Relaxed surfaces of TiCa6Zr7B14O42 (R-3)

Miller indices refer to the conventional cell with roughly a = 13.0 Å, c = 16.0 Å. A slab's termination, or an adsorbate's site, needn't be the most stable one. Unless it was free, the lattice is the bulk crystal's, which may come from another functional.

A (12-32) slab (28 B, 12 Ca, 84 O, 2 Ti and 14 Zr atoms, net moment 4 μB), relaxed in r2SCAN with the first 76 atoms held:
140
Lattice="13.0597 0 0 0.0423 15.9515 0 0 0 24.7215" pbc="T T F"
Ca 1.889 0.741 9.241
Zr 3.728 4.159 9.247
Ti 0.042 5.329 9.229
Zr 7.479 11.052 9.204
Ca 3.767 12.186 9.236
Zr 0.063 13.304 9.229
Ca 9.419 14.423 9.223
Zr 11.234 1.944 9.273
Ca 5.639 7.608 9.262
Zr 5.707 15.557 9.255
O 1.749 4.062 10.021
O 7.49 6.301 10.025
O 13.056 8.603 10.037
O 5.571 10.86 10.041
O 3.77 15.402 10.049
O 5.893 1.531 10.055
O 9.3 1.755 10.099
O 11.56 3.89 10.066
O 4.016 6.062 10.085
O 9.654 8.385 10.084
O 2.178 10.603 10.064
O 7.738 12.956 10.078
O 11.209 13.092 10.057
O 0.312 15.186 10.121
O 2.782 7.916 10.921
O 8.375 10.222 10.913
O 0.961 12.456 10.923
O 12.109 1.093 10.973
O 4.617 3.32 10.969
O 10.225 5.662 10.957
B 8.839 8.936 11.046
O 6.559 14.797 11.05
B 5.131 2.045 11.074
B 1.484 3.301 11.147
B 10.723 4.386 11.05
B 7.143 5.556 11.126
B 3.219 6.621 11.054
B 12.727 7.815 11.112
B 1.402 11.158 11.052
B 6.989 13.482 11.109
B 12.573 15.741 11.095
B 8.951 0.96 11.171
O 7.565 4.253 11.248
O 0.097 6.501 11.171
B 5.255 10.139 11.168
B 10.877 12.361 11.175
B 3.438 14.677 11.167
O 1.998 2.026 11.252
O 5.695 8.842 11.297
O 11.341 11.075 11.308
O 3.874 13.381 11.3
O 9.491 15.636 11.263
O 10.374 3.591 12.121
O 6.345 6.112 12.1
O 11.978 8.341 12.143
O 10.062 12.912 12.137
O 2.64 15.235 12.136
O 4.865 1.284 12.199
O 8.114 1.456 12.155
O 0.721 3.815 12.166
O 2.886 5.895 12.171
O 8.508 8.205 12.163
O 1.086 10.437 12.18
O 4.479 10.694 12.156
O 6.66 12.695 12.184
O 12.227 14.997 12.196
Zr 8.44 3.402 12.948
Ti 6.572 0.017 12.991
Zr 2.886 1.187 12.974
Ca 4.725 4.605 12.98
Zr 0.949 5.741 12.966
Ca 10.297 6.874 12.998
Zr 6.593 7.993 12.991
Ca 2.89 9.112 12.985
Zr 12.237 10.245 13.017
Ca 1.018 13.689 12.959
O 1.451 10.04 7.634
O 5.172 0.883 7.729
O 10.81 3.168 7.702
O 3.234 5.373 7.697
O 8.938 7.785 7.659
O 7.101 12.318 7.665
O 12.636 14.59 7.733
B 4.652 2.098 8.034
B 10.346 4.399 7.988
B 2.718 6.58 7.997
B 8.399 8.991 7.991
B 0.943 11.257 7.975
B 6.582 13.527 7.997
B 12.139 15.819 8.04
O 3.435 7.777 8.107
O 12.837 1.037 8.216
O 5.354 3.309 8.176
O 11.106 5.576 8.173
O 9.104 10.185 8.154
O 1.671 12.436 8.153
O 7.302 14.716 8.17
O 8.996 4.596 8.311
O 10.766 0.039 8.407
O 3.318 2.246 8.413
O 1.382 6.735 8.414
O 7.066 9.112 8.377
O 12.674 11.401 8.356
O 5.253 13.659 8.391
Zr 9.429 6.485 9.121
Zr 1.871 8.727 9.103
Ca 7.466 3.102 9.181
Ca 11.183 9.956 9.231
Ca 12.206 2.244 13.04
Ca 8.532 11.34 12.988
Zr 4.787 12.569 13.118
Zr 10.287 14.813 13.099
O 3.296 3.099 13.808
O 8.908 5.307 13.815
O 1.403 7.638 13.829
O 12.649 12.186 13.844
O 5.273 14.561 13.807
O 10.676 0.75 13.91
O 7.042 9.897 13.865
O 1.26 2.037 14.045
O 6.837 4.309 14.005
O 8.609 15.721 14.048
O 12.414 6.582 14.052
O 4.985 8.86 14.068
O 10.612 11.114 14.066
O 3.22 13.518 14.114
B 9.327 0.946 14.234
B 1.962 3.247 14.187
B 7.577 5.478 14.181
B 0.074 7.77 14.224
B 5.713 10.039 14.247
B 11.317 12.308 14.229
B 3.937 14.716 14.223
O 8.862 2.177 14.519
O 1.443 4.463 14.491
O 7.081 6.707 14.488
O 3.42 15.923 14.523
O 12.615 8.979 14.555
O 5.204 11.256 14.588
O 10.778 13.513 14.561

A (12-32) slab with CO added as an adsorbate (28 B, 1 C, 12 Ca, 85 O, 2 Ti and 14 Zr atoms, net moment 4 μB), relaxed in r2SCAN with the first 28 atoms held:
142
Lattice="13.0597 0 0 0.0423 15.9515 0 0 0 24.7215" pbc="T T F"
O 1.451 10.04 7.634
O 5.172 0.883 7.729
O 10.81 3.168 7.702
O 3.234 5.373 7.697
O 8.938 7.785 7.659
O 7.101 12.318 7.665
O 12.636 14.59 7.733
B 4.652 2.098 8.034
B 10.346 4.399 7.988
B 2.718 6.58 7.997
B 8.399 8.991 7.991
B 0.943 11.257 7.975
B 6.582 13.527 7.997
B 12.139 15.819 8.04
O 3.435 7.777 8.107
O 12.837 1.037 8.216
O 5.354 3.309 8.176
O 11.106 5.576 8.173
O 9.104 10.185 8.154
O 1.671 12.436 8.153
O 7.302 14.716 8.17
O 8.996 4.596 8.311
O 10.766 0.039 8.407
O 3.318 2.246 8.413
O 1.382 6.735 8.414
O 7.066 9.112 8.377
O 12.674 11.401 8.356
O 5.253 13.659 8.391
Zr 9.391 6.484 9.114
Zr 1.834 8.724 9.088
Zr 7.46 11.046 9.148
Zr 11.238 1.953 9.215
Zr 3.691 4.141 9.186
Zr 13.086 13.3 9.166
Zr 5.677 15.58 9.189
Ca 7.412 3.205 9.277
Ti 13.011 5.406 9.277
Ca 11.117 10.018 9.331
Ca 1.769 0.867 9.423
Ca 5.507 7.718 9.351
Ca 3.662 12.307 9.378
Ca 9.302 14.553 9.366
O 7.396 6.288 9.821
O 12.939 8.561 9.822
O 9.242 1.835 9.918
O 1.643 4.095 9.902
O 5.478 10.861 9.855
O 11.108 13.099 9.87
O 3.688 15.423 9.896
O 5.973 1.463 10.2
O 2.197 10.493 10.236
O 11.584 3.809 10.253
O 4.078 5.945 10.266
O 9.675 8.27 10.27
O 7.769 12.852 10.258
O 0.34 15.069 10.333
O 2.838 7.918 10.846
O 4.673 3.326 10.946
O 10.18 5.627 10.936
O 8.449 10.239 10.899
O 1.033 12.477 10.913
O 12.234 1.142 10.979
B 7.064 5.705 11.033
B 12.642 7.915 11.013
O 6.668 14.85 11.022
B 8.919 1.146 11.077
B 5.204 2.072 11.145
B 1.4 3.44 11.107
B 10.706 4.374 11.144
B 3.262 6.643 11.12
B 5.174 10.276 11.073
B 1.439 11.183 11.146
B 10.788 12.51 11.081
B 3.366 14.841 11.107
O 13.038 6.604 11.211
B 8.89 8.962 11.152
B 7.051 13.533 11.206
B 12.635 15.789 11.219
O 1.951 2.197 11.31
O 7.417 4.399 11.288
O 5.606 8.995 11.323
O 11.232 11.23 11.33
O 9.504 15.85 11.278
O 3.784 13.557 11.358
O 6.304 6.427 11.921
O 8.055 1.72 11.974
O 11.919 8.607 11.952
O 4.394 10.964 11.965
O 9.987 13.192 11.955
O 2.57 15.536 11.982
O 0.622 4.039 12.057
O 10.358 3.674 12.29
O 2.939 6.068 12.337
O 4.954 1.422 12.352
O 8.585 8.393 12.38
O 1.128 10.594 12.361
O 6.733 12.876 12.384
O 12.29 15.193 12.424
Ca 4.832 4.689 12.811
Ca 10.385 6.918 12.841
Ca 2.953 9.157 12.831
Ti 6.622 0.104 12.94
Ca 8.562 11.446 12.899
Ca 1.12 13.764 12.871
Ca 12.22 2.346 13.036
Zr 2.925 1.378 13.079
Zr 8.384 3.55 13.051
Zr 0.967 5.855 13.059
Zr 6.604 8.181 13.09
Zr 12.211 10.412 13.081
Zr 4.773 12.732 13.104
Zr 10.291 14.986 13.088
O 3.311 3.316 13.824
O 8.868 5.49 13.828
O 1.345 7.823 13.794
O 12.604 12.376 13.832
O 5.247 14.718 13.799
O 10.603 0.93 13.948
O 6.973 10.118 13.877
O 6.792 4.497 14.042
O 12.388 6.711 14.042
O 8.555 15.865 13.984
O 1.29 2.219 14.098
O 4.941 9.028 14.067
O 10.575 11.29 14.065
O 3.19 13.686 14.092
B 9.254 1.08 14.233
B 1.984 3.421 14.232
B 7.545 5.657 14.204
B 0.022 7.916 14.197
B 5.638 10.223 14.245
B 11.273 12.488 14.217
B 3.922 14.863 14.221
O 7.016 6.866 14.526
O 12.501 9.089 14.55
O 10.69 13.668 14.54
O 3.351 0.109 14.553
O 8.717 2.279 14.558
O 1.425 4.613 14.563
O 5.067 11.409 14.57
C 11.679 3.765 15.356
O 11.49 4.222 16.363

A (12-32) slab with CO added as an adsorbate (28 B, 1 C, 12 Ca, 85 O, 2 Ti and 14 Zr atoms, net moment 4 μB), relaxed in r2SCAN with the first 28 atoms held:
142
Lattice="13.0597 0 0 0.0423 15.9515 0 0 0 24.7215" pbc="T T F"
O 1.451 10.04 7.634
O 5.172 0.883 7.729
O 10.81 3.168 7.702
O 3.234 5.373 7.697
O 8.938 7.785 7.659
O 7.101 12.318 7.665
O 12.636 14.59 7.733
B 4.652 2.098 8.034
B 10.346 4.399 7.988
B 2.718 6.58 7.997
B 8.399 8.991 7.991
B 0.943 11.257 7.975
B 6.582 13.527 7.997
B 12.139 15.819 8.04
O 3.435 7.777 8.107
O 12.837 1.037 8.216
O 5.354 3.309 8.176
O 11.106 5.576 8.173
O 9.104 10.185 8.154
O 1.671 12.436 8.153
O 7.302 14.716 8.17
O 8.996 4.596 8.311
O 10.766 0.039 8.407
O 3.318 2.246 8.413
O 1.382 6.735 8.414
O 7.066 9.112 8.377
O 12.674 11.401 8.356
O 5.253 13.659 8.391
Zr 9.39 6.483 9.115
Zr 1.833 8.726 9.09
Zr 7.459 11.045 9.148
Zr 11.237 1.954 9.21
Zr 3.693 4.142 9.185
Zr 13.09 13.301 9.169
Zr 5.677 15.579 9.191
Ca 7.412 3.209 9.28
Ti 13.013 5.406 9.277
Ca 11.118 10.014 9.33
Ca 1.773 0.866 9.412
Ca 5.506 7.715 9.35
Ca 3.659 12.309 9.385
Ca 9.303 14.551 9.36
O 7.394 6.283 9.821
O 12.937 8.556 9.822
O 9.244 1.842 9.919
O 1.645 4.091 9.896
O 5.477 10.861 9.857
O 11.112 13.105 9.876
O 3.688 15.422 9.902
O 5.977 1.462 10.202
O 2.192 10.497 10.238
O 11.577 3.801 10.263
O 4.07 5.945 10.265
O 9.671 8.268 10.27
O 7.772 12.852 10.254
O 0.356 15.078 10.314
O 4.68 3.33 10.945
O 10.177 5.626 10.939
O 2.828 7.915 10.851
O 8.442 10.234 10.899
O 1.036 12.487 10.923
O 12.24 1.14 10.968
B 7.065 5.7 11.034
B 12.636 7.91 11.013
O 6.672 14.849 11.023
B 8.92 1.151 11.076
B 5.209 2.077 11.146
B 1.405 3.435 11.1
B 3.254 6.639 11.123
B 5.172 10.275 11.073
B 1.435 11.191 11.149
B 10.787 12.509 11.082
B 3.37 14.839 11.114
B 10.712 4.379 11.158
O 13.03 6.598 11.209
B 8.883 8.957 11.152
B 7.057 13.533 11.204
B 12.636 15.781 11.197
O 1.959 2.193 11.305
O 7.429 4.398 11.291
O 5.597 8.991 11.322
O 11.227 11.228 11.328
O 9.5 15.851 11.271
O 3.797 13.558 11.365
O 6.297 6.418 11.918
O 8.064 1.727 11.978
O 0.62 4.029 12.047
O 11.913 8.603 11.95
O 4.396 10.966 11.968
O 9.98 13.187 11.955
O 2.578 15.532 11.995
O 10.387 3.698 12.327
O 2.929 6.058 12.336
O 4.959 1.43 12.355
O 8.576 8.385 12.379
O 1.121 10.591 12.359
O 6.744 12.872 12.382
O 12.269 15.174 12.385
Ca 4.819 4.683 12.821
Ca 2.947 9.159 12.83
Ti 6.637 0.112 12.936
Ca 10.378 6.912 12.851
Ca 8.561 11.436 12.899
Ca 1.113 13.79 12.932
Ca 12.234 2.322 12.981
Zr 2.932 1.372 13.077
Zr 8.391 3.558 13.061
Zr 0.954 5.849 13.061
Zr 6.593 8.175 13.087
Zr 12.208 10.408 13.079
Zr 4.786 12.733 13.105
Zr 10.288 14.98 13.076
O 3.283 3.312 13.825
O 8.84 5.506 13.823
O 1.347 7.816 13.795
O 12.606 12.359 13.846
O 5.276 14.724 13.798
O 10.624 0.931 13.934
O 6.971 10.108 13.877
O 6.781 4.482 14.044
O 12.383 6.716 14.036
O 8.571 15.872 13.983
O 1.271 2.19 14.084
O 4.934 9.028 14.065
O 10.569 11.291 14.066
O 3.225 13.693 14.113
B 9.276 1.085 14.228
B 1.952 3.402 14.225
B 7.517 5.654 14.204
B 0.024 7.916 14.196
B 5.636 10.219 14.245
B 11.275 12.483 14.221
B 3.957 14.871 14.23
O 6.971 6.854 14.528
O 12.508 9.091 14.549
O 10.704 13.673 14.539
O 3.389 0.12 14.563
O 8.741 2.282 14.556
O 1.373 4.583 14.553
O 5.072 11.408 14.571
C 0.641 15.113 15.332
O 0.481 15.498 16.374

A (12-32) slab with CO added as an adsorbate (28 B, 1 C, 12 Ca, 85 O, 2 Ti and 14 Zr atoms, net moment 4 μB), relaxed in r2SCAN with the first 28 atoms held:
142
Lattice="13.0597 0 0 0.0423 15.9515 0 0 0 24.7215" pbc="T T F"
O 1.451 10.04 7.634
O 5.172 0.883 7.729
O 10.81 3.168 7.702
O 3.234 5.373 7.697
O 8.938 7.785 7.659
O 7.101 12.318 7.665
O 12.636 14.59 7.733
B 4.652 2.098 8.034
B 10.346 4.399 7.988
B 2.718 6.58 7.997
B 8.399 8.991 7.991
B 0.943 11.257 7.975
B 6.582 13.527 7.997
B 12.139 15.819 8.04
O 3.435 7.777 8.107
O 12.837 1.037 8.216
O 5.354 3.309 8.176
O 11.106 5.576 8.173
O 9.104 10.185 8.154
O 1.671 12.436 8.153
O 7.302 14.716 8.17
O 8.996 4.596 8.311
O 10.766 0.039 8.407
O 3.318 2.246 8.413
O 1.382 6.735 8.414
O 7.066 9.112 8.377
O 12.674 11.401 8.356
O 5.253 13.659 8.391
Zr 9.394 6.484 9.121
Zr 1.832 8.722 9.09
Zr 7.462 11.046 9.147
Zr 11.235 1.956 9.213
Zr 3.691 4.141 9.185
Zr 13.088 13.3 9.164
Zr 5.678 15.581 9.19
Ca 7.413 3.206 9.282
Ti 13.008 5.408 9.283
Ca 5.508 7.712 9.345
Ca 11.118 10.02 9.329
Ca 1.772 0.865 9.415
Ca 3.663 12.31 9.377
Ca 9.303 14.555 9.366
O 7.397 6.287 9.827
O 12.938 8.562 9.834
O 9.243 1.834 9.92
O 1.642 4.094 9.896
O 5.481 10.864 9.858
O 11.11 13.103 9.867
O 3.688 15.423 9.895
O 5.97 1.462 10.203
O 9.687 8.282 10.249
O 2.207 10.492 10.236
O 11.564 3.806 10.266
O 4.073 5.946 10.256
O 7.776 12.854 10.258
O 0.342 15.067 10.331
O 2.825 7.908 10.85
O 4.673 3.328 10.946
O 8.453 10.239 10.894
O 1.047 12.481 10.908
O 12.235 1.137 10.974
O 10.174 5.638 10.954
B 7.061 5.699 11.036
B 12.635 7.914 11.025
O 6.675 14.854 11.021
B 8.921 1.145 11.079
B 5.201 2.074 11.147
B 1.398 3.438 11.1
B 3.255 6.633 11.117
B 8.885 8.954 11.13
B 5.172 10.278 11.072
B 1.451 11.188 11.143
B 10.797 12.512 11.079
B 3.371 14.839 11.106
B 10.703 4.388 11.165
O 13.027 6.601 11.217
B 7.058 13.537 11.204
B 12.638 15.784 11.217
O 1.95 2.194 11.302
O 7.425 4.396 11.292
O 5.586 8.989 11.319
O 11.245 11.236 11.328
O 9.509 15.849 11.28
O 3.798 13.559 11.358
O 6.284 6.41 11.918
O 8.059 1.719 11.977
O 0.615 4.033 12.046
O 11.921 8.61 11.969
O 4.402 10.971 11.97
O 9.996 13.194 11.954
O 2.571 15.53 11.981
O 10.376 3.695 12.328
O 2.933 6.044 12.326
O 8.551 8.357 12.332
O 4.949 1.426 12.354
O 1.141 10.604 12.361
O 6.744 12.881 12.384
O 12.297 15.195 12.426
Ca 4.815 4.673 12.823
Ca 2.97 9.163 12.82
Ti 6.624 0.108 12.938
Ca 10.368 6.936 12.916
Ca 8.568 11.453 12.884
Ca 1.125 13.76 12.875
Ca 12.226 2.322 12.988
Zr 2.916 1.371 13.077
Zr 8.383 3.553 13.061
Zr 0.961 5.853 13.059
Zr 6.594 8.167 13.074
Zr 12.228 10.413 13.079
Zr 4.786 12.735 13.108
Zr 10.293 14.985 13.09
O 3.282 3.305 13.831
O 8.842 5.485 13.844
O 1.39 7.815 13.791
O 12.597 12.381 13.828
O 5.25 14.723 13.8
O 10.604 0.941 13.937
O 7.006 10.096 13.877
O 6.772 4.485 14.045
O 8.562 15.861 13.982
O 1.262 2.199 14.079
O 12.418 6.742 14.058
O 4.955 9.04 14.065
O 10.579 11.272 14.069
O 3.198 13.681 14.094
B 9.254 1.081 14.229
B 1.95 3.405 14.225
B 7.518 5.648 14.211
B 0.074 7.933 14.205
B 5.671 10.222 14.244
B 11.267 12.479 14.217
B 3.925 14.862 14.221
O 6.986 6.858 14.528
O 10.673 13.655 14.538
O 3.347 0.105 14.552
O 8.707 2.273 14.559
O 1.378 4.589 14.553
O 12.585 9.121 14.562
O 5.119 11.417 14.568
C 9.864 8.24 15.323
O 9.689 8.634 16.359

A (12-32) slab with CO added as an adsorbate (28 B, 1 C, 12 Ca, 85 O, 2 Ti and 14 Zr atoms, net moment 4 μB), relaxed in r2SCAN with the first 28 atoms held:
142
Lattice="13.0597 0 0 0.0423 15.9515 0 0 0 24.7215" pbc="T T F"
O 1.451 10.04 7.634
O 5.172 0.883 7.729
O 10.81 3.168 7.702
O 3.234 5.373 7.697
O 8.938 7.785 7.659
O 7.101 12.318 7.665
O 12.636 14.59 7.733
B 4.652 2.098 8.034
B 10.346 4.399 7.988
B 2.718 6.58 7.997
B 8.399 8.991 7.991
B 0.943 11.257 7.975
B 6.582 13.527 7.997
B 12.139 15.819 8.04
O 3.435 7.777 8.107
O 12.837 1.037 8.216
O 5.354 3.309 8.176
O 11.106 5.576 8.173
O 9.104 10.185 8.154
O 1.671 12.436 8.153
O 7.302 14.716 8.17
O 8.996 4.596 8.311
O 10.766 0.039 8.407
O 3.318 2.246 8.413
O 1.382 6.735 8.414
O 7.066 9.112 8.377
O 12.674 11.401 8.356
O 5.253 13.659 8.391
Zr 9.392 6.484 9.116
Zr 1.836 8.724 9.088
Zr 11.228 1.949 9.217
Zr 3.694 4.143 9.182
Zr 7.464 11.05 9.151
Zr 13.089 13.299 9.163
Zr 5.688 15.58 9.2
Ca 7.412 3.223 9.282
Ti 13.014 5.409 9.276
Ca 5.512 7.714 9.349
Ca 11.119 10.015 9.327
Ca 1.777 0.857 9.396
Ca 3.667 12.303 9.368
Ca 9.296 14.555 9.378
O 7.399 6.277 9.827
O 12.94 8.56 9.821
O 1.646 4.1 9.889
O 5.483 10.858 9.854
O 11.111 13.103 9.867
O 3.697 15.427 9.899
O 9.234 1.851 9.974
O 6.001 1.479 10.178
O 2.202 10.493 10.234
O 11.577 3.795 10.263
O 4.081 5.948 10.259
O 9.677 8.269 10.268
O 7.773 12.86 10.256
O 0.36 15.073 10.304
O 2.834 7.914 10.849
O 4.688 3.334 10.933
O 10.186 5.628 10.936
O 8.452 10.236 10.901
O 1.033 12.476 10.911
O 12.223 1.118 10.976
B 7.075 5.698 11.044
B 12.642 7.912 11.012
O 6.669 14.858 11.042
B 8.889 1.143 11.115
B 5.205 2.073 11.109
B 1.399 3.441 11.089
B 3.266 6.641 11.12
B 5.179 10.272 11.071
B 1.445 11.185 11.144
B 10.797 12.505 11.075
B 3.366 14.835 11.101
B 10.714 4.379 11.156
O 13.037 6.601 11.206
B 8.891 8.958 11.152
B 7.06 13.548 11.211
B 12.648 15.767 11.201
O 1.936 2.19 11.286
O 7.441 4.397 11.305
O 5.603 8.989 11.323
O 11.244 11.228 11.323
O 3.781 13.549 11.348
O 9.477 15.847 11.301
O 6.307 6.417 11.927
O 8.014 1.708 12.023
O 0.625 4.041 12.04
O 11.921 8.605 11.952
O 4.401 10.965 11.963
O 9.994 13.185 11.95
O 2.559 15.52 11.975
O 4.92 1.397 12.289
O 10.387 3.701 12.324
O 2.948 6.059 12.334
O 8.584 8.383 12.377
O 1.14 10.598 12.362
O 6.754 12.867 12.384
O 12.312 15.148 12.395
Ca 4.837 4.679 12.819
Ca 2.962 9.159 12.83
Ca 10.391 6.914 12.851
Ca 8.571 11.442 12.901
Ca 1.143 13.738 12.884
Ca 12.247 2.334 12.977
Ti 6.597 0.278 13.117
Zr 2.907 1.366 13.055
Zr 8.405 3.563 13.083
Zr 0.972 5.855 13.057
Zr 6.604 8.178 13.091
Zr 12.222 10.407 13.078
Zr 4.801 12.734 13.081
Zr 10.321 14.966 13.077
O 5.263 14.754 13.739
O 3.302 3.299 13.804
O 8.853 5.514 13.831
O 1.362 7.82 13.792
O 12.611 12.367 13.841
O 10.699 0.901 13.932
O 6.987 10.111 13.877
O 12.4 6.719 14.036
O 8.628 15.892 13.977
O 1.275 2.207 14.071
O 6.798 4.486 14.063
O 4.947 9.04 14.066
O 10.583 11.277 14.063
O 3.231 13.687 14.087
B 9.36 1.087 14.231
B 1.975 3.408 14.213
B 7.531 5.662 14.215
B 0.04 7.918 14.195
B 5.653 10.23 14.242
B 11.279 12.475 14.222
B 3.943 14.874 14.195
O 3.353 0.109 14.533
O 1.413 4.595 14.545
O 6.984 6.862 14.534
O 12.525 9.093 14.548
O 10.69 13.653 14.54
O 8.877 2.307 14.557
O 5.092 11.423 14.558
C 6.21 1.302 14.871
O 5.941 1.798 15.864

A (12-32) slab with H2O added as an adsorbate (28 B, 12 Ca, 2 H, 85 O, 2 Ti and 14 Zr atoms, net moment 4 μB), relaxed in r2SCAN with the first 28 atoms held:
143
Lattice="13.0597 0 0 0.0423 15.9515 0 0 0 24.7215" pbc="T T F"
O 1.451 10.04 7.634
O 5.172 0.883 7.729
O 10.81 3.168 7.702
O 3.234 5.373 7.697
O 8.938 7.785 7.659
O 7.101 12.318 7.665
O 12.636 14.59 7.733
B 4.652 2.098 8.034
B 10.346 4.399 7.988
B 2.718 6.58 7.997
B 8.399 8.991 7.991
B 0.943 11.257 7.975
B 6.582 13.527 7.997
B 12.139 15.819 8.04
O 3.435 7.777 8.107
O 12.837 1.037 8.216
O 5.354 3.309 8.176
O 11.106 5.576 8.173
O 9.104 10.185 8.154
O 1.671 12.436 8.153
O 7.302 14.716 8.17
O 8.996 4.596 8.311
O 10.766 0.039 8.407
O 3.318 2.246 8.413
O 1.382 6.735 8.414
O 7.066 9.112 8.377
O 12.674 11.401 8.356
O 5.253 13.659 8.391
Zr 9.393 6.484 9.116
Zr 1.835 8.728 9.09
Zr 7.456 11.045 9.147
Zr 11.239 1.955 9.21
Zr 3.693 4.142 9.185
Zr 13.092 13.3 9.17
Zr 5.676 15.579 9.19
Ca 7.412 3.214 9.281
Ti 13.013 5.408 9.28
Ca 11.12 10.016 9.332
Ca 1.771 0.872 9.416
Ca 5.506 7.721 9.355
Ca 3.656 12.315 9.392
Ca 9.302 14.548 9.354
O 7.397 6.285 9.819
O 12.939 8.559 9.821
O 9.245 1.849 9.917
O 1.647 4.088 9.909
O 5.475 10.863 9.857
O 11.111 13.104 9.88
O 3.688 15.425 9.901
O 5.979 1.464 10.202
O 2.192 10.496 10.241
O 11.589 3.801 10.261
O 4.076 5.944 10.266
O 9.671 8.265 10.274
O 7.76 12.851 10.256
O 0.378 15.087 10.294
O 2.84 7.919 10.847
O 4.679 3.329 10.945
O 10.184 5.619 10.941
O 8.441 10.233 10.896
O 1.037 12.488 10.92
O 12.244 1.134 10.965
B 7.07 5.706 11.033
B 12.643 7.913 11.013
O 6.666 14.851 11.023
B 8.913 1.156 11.07
B 5.21 2.076 11.145
B 1.402 3.44 11.115
B 3.261 6.644 11.122
B 5.172 10.283 11.077
B 1.432 11.193 11.15
B 10.779 12.507 11.083
B 3.379 14.846 11.117
B 10.725 4.374 11.161
O 13.042 6.602 11.21
B 8.884 8.958 11.154
B 7.052 13.536 11.209
B 12.623 15.764 11.167
O 1.951 2.195 11.324
O 7.43 4.404 11.293
O 5.597 8.999 11.327
O 11.223 11.228 11.332
O 9.477 15.85 11.261
O 3.809 13.567 11.368
O 6.304 6.427 11.916
O 8.064 1.738 11.976
O 11.917 8.603 11.95
O 4.398 10.976 11.972
O 9.957 13.175 11.952
O 2.598 15.542 12.005
O 0.62 4.033 12.063
O 10.405 3.689 12.329
O 2.938 6.068 12.338
O 12.206 15.12 12.31
O 4.958 1.428 12.353
O 8.578 8.392 12.383
O 1.113 10.592 12.359
O 6.746 12.886 12.395
Ca 4.838 4.693 12.81
Ca 10.386 6.916 12.846
Ca 2.946 9.166 12.825
Ti 6.634 0.116 12.937
Ca 8.557 11.432 12.897
Ca 12.258 2.287 12.995
Ca 1.094 13.801 12.959
Zr 2.935 1.382 13.076
Zr 8.406 3.563 13.059
Zr 0.965 5.857 13.066
Zr 6.595 8.181 13.091
Zr 12.204 10.412 13.083
Zr 4.786 12.743 13.112
Zr 10.267 14.968 13.06
O 3.322 3.319 13.826
O 8.85 5.513 13.822
O 1.342 7.828 13.794
O 5.259 14.749 13.804
O 10.625 0.913 13.931
O 6.971 10.111 13.885
O 12.605 12.352 13.859
O 6.794 4.484 14.044
O 12.388 6.713 14.039
O 8.56 15.877 13.982
O 1.306 2.22 14.109
O 4.933 9.034 14.067
O 10.56 11.302 14.069
O 3.226 13.692 14.118
B 9.278 1.081 14.224
B 1.995 3.425 14.236
B 7.527 5.657 14.202
B 13.079 7.92 14.196
B 5.635 10.224 14.25
B 11.275 12.487 14.227
B 3.941 14.876 14.239
O 6.977 6.856 14.528
O 10.718 13.686 14.543
O 3.348 0.115 14.597
O 8.756 2.285 14.552
O 1.429 4.612 14.562
O 12.493 9.089 14.553
O 5.073 11.413 14.577
O 0.707 15.285 14.79
H 1.508 15.657 15.191
H 0.039 15.169 15.471
